Relaxed crystal structures

Cu3Ge5P6 (I-43m), relaxed in r2SCAN:
{"group": "I-43m", "cell": {"a": 9.993}, "sites": [["Cu", "12e", 0.1862, 0, 0], ["Ge", "12d", 0.25, 0.5, 0], ["Ge", "8c", 0.2876, 0.2876, 0.2876], ["P", "24g", 0.1217, 0.1217, 0.3487]]}

CuAgP4 (P21/c), relaxed in PBEsol:
{"group": "P2_1/c", "cell": {"a": 11.957, "b": 4.861, "c": 7.584, "beta": 113.37}, "sites": [["Cu", "4e", 0.07, 0.4661, 0.4206], ["Ag", "4e", 0.4329, 0.5534, 0.6113], ["P", "4e", 0.1155, 0.7766, 0.702], ["P", "4e", 0.1908, 0.1159, 0.5811], ["P", "4e", 0.2835, 0.8954, 0.4221], ["P", "4e", 0.357, 0.2313, 0.3087]]}

CuAsP (P21/c), relaxed in PBEsol:
{"group": "P2_1/c", "cell": {"a": 5.884, "b": 4.943, "c": 7.717, "beta": 111.35}, "sites": [["Cu", "4e", 0.1608, 0.4561, 0.4371], ["As", "4e", 0.2313, 0.7833, 0.7005], ["P", "4e", 0.4095, 0.1197, 0.5769]]}

Cu2AgP6 (P21/c), relaxed in r2SCAN:
{"group": "P2_1/c", "cell": {"a": 17.827, "b": 4.862, "c": 7.615, "beta": 112.86}, "sites": [["Ag", "4e", 0.0446, 0.4405, 0.3868], ["Cu", "4e", 0.2925, 0.5405, 0.5758], ["Cu", "4e", 0.3864, 0.4568, 0.4175], ["P", "4e", 0.0991, 0.7725, 0.6919], ["P", "4e", 0.1487, 0.1032, 0.5775], ["P", "4e", 0.2093, 0.8854, 0.4145], ["P", "4e", 0.2603, 0.2199, 0.2927], ["P", "4e", 0.4179, 0.7803, 0.7004], ["P", "4e", 0.4699, 0.1137, 0.5808]]}

Cu3AgP8 (P21/c), relaxed in PBEsol:
{"group": "P2_1/c", "cell": {"a": 23.446, "b": 4.805, "c": 7.506, "beta": 113.04}, "sites": [["Ag", "4e", 0.0332, 0.4434, 0.3842], ["Cu", "4e", 0.2207, 0.5322, 0.5762], ["Cu", "4e", 0.2922, 0.4648, 0.4152], ["Cu", "4e", 0.4641, 0.5346, 0.5798], ["P", "4e", 0.0736, 0.7683, 0.6891], ["P", "4e", 0.1113, 0.1073, 0.5757], ["P", "4e", 0.1583, 0.882, 0.417], ["P", "4e", 0.1971, 0.2234, 0.2963], ["P", "4e", 0.3152, 0.7766, 0.6944], ["P", "4e", 0.3549, 0.1171, 0.5768], ["P", "4e", 0.4014, 0.8827, 0.4185], ["P", "4e", 0.4411, 0.2234, 0.301]]}

Cu3AgP8 (P21), relaxed in PBEsol:
{"group": "P2_1", "cell": {"a": 11.68, "b": 4.818, "c": 7.524, "beta": 113.2}, "sites": [["Cu", "2a", 0.0746, 0.46, 0.1685], ["Ag", "2a", 0.9326, 0.5456, 0.3618], ["Cu", "2a", 0.5703, 0.4797, 0.1685], ["Cu", "2a", 0.4264, 0.5476, 0.3279], ["P", "2a", 0.14, 0.7699, 0.4311], ["P", "2a", 0.8777, 0.2243, 0.0461], ["P", "2a", 0.2107, 0.1294, 0.3269], ["P", "2a", 0.7929, 0.9081, 0.1719], ["P", "2a", 0.6157, 0.7885, 0.4474], ["P", "2a", 0.3788, 0.2355, 0.0476], ["P", "2a", 0.6938, 0.129, 0.3286], ["P", "2a", 0.2995, 0.8951, 0.1657]]}

Cu3AgP8 (P21), relaxed in r2SCAN:
{"group": "P2_1", "cell": {"a": 11.755, "b": 4.861, "c": 7.609, "beta": 112.9}, "sites": [["Cu", "2a", 0.0772, 0.46, 0.1721], ["Ag", "2a", 0.9322, 0.5496, 0.3604], ["Cu", "2a", 0.57, 0.4724, 0.1713], ["Cu", "2a", 0.427, 0.5574, 0.3279], ["P", "2a", 0.1413, 0.7736, 0.4328], ["P", "2a", 0.8751, 0.2217, 0.0441], ["P", "2a", 0.2117, 0.1267, 0.3271], ["P", "2a", 0.7909, 0.9119, 0.1705], ["P", "2a", 0.6173, 0.7918, 0.4519], ["P", "2a", 0.3782, 0.2321, 0.0428], ["P", "2a", 0.6948, 0.1265, 0.3322], ["P", "2a", 0.2991, 0.8998, 0.1632]]}

Cu3AgP8 (P21/c), relaxed in r2SCAN:
{"group": "P2_1/c", "cell": {"a": 23.605, "b": 4.842, "c": 7.586, "beta": 112.77}, "sites": [["Ag", "4e", 0.0333, 0.4394, 0.3854], ["Cu", "4e", 0.2214, 0.5395, 0.5746], ["Cu", "4e", 0.2924, 0.4578, 0.4159], ["Cu", "4e", 0.4643, 0.5416, 0.5788], ["P", "4e", 0.0751, 0.7726, 0.6914], ["P", "4e", 0.1126, 0.1041, 0.5769], ["P", "4e", 0.1584, 0.8848, 0.414], ["P", "4e", 0.197, 0.2201, 0.2924], ["P", "4e", 0.3163, 0.7801, 0.6976], ["P", "4e", 0.3557, 0.1143, 0.5784], ["P", "4e", 0.4011, 0.8855, 0.4167], ["P", "4e", 0.4405, 0.2199, 0.2976]]}

Cu3AgP8 (Pc), relaxed in r2SCAN:
{"group": "Pc", "cell": {"a": 11.813, "b": 4.87, "c": 7.591, "beta": 112.63}, "sites": [["Cu", "2a", 0.066, 0.2201, 0.412], ["Ag", "2a", 0.9126, 0.2997, 0.5834], ["Cu", "2a", 0.5495, 0.2088, 0.4079], ["Cu", "2a", 0.4084, 0.2953, 0.5674], ["P", "2a", 0.1166, 0.5382, 0.6893], ["P", "2a", 0.8448, 0.9816, 0.2922], ["P", "2a", 0.1898, 0.8687, 0.565], ["P", "2a", 0.7652, 0.6518, 0.4035], ["P", "2a", 0.598, 0.5291, 0.6899], ["P", "2a", 0.3605, 0.9679, 0.283], ["P", "2a", 0.6755, 0.8645, 0.5708], ["P", "2a", 0.283, 0.638, 0.4067]]}
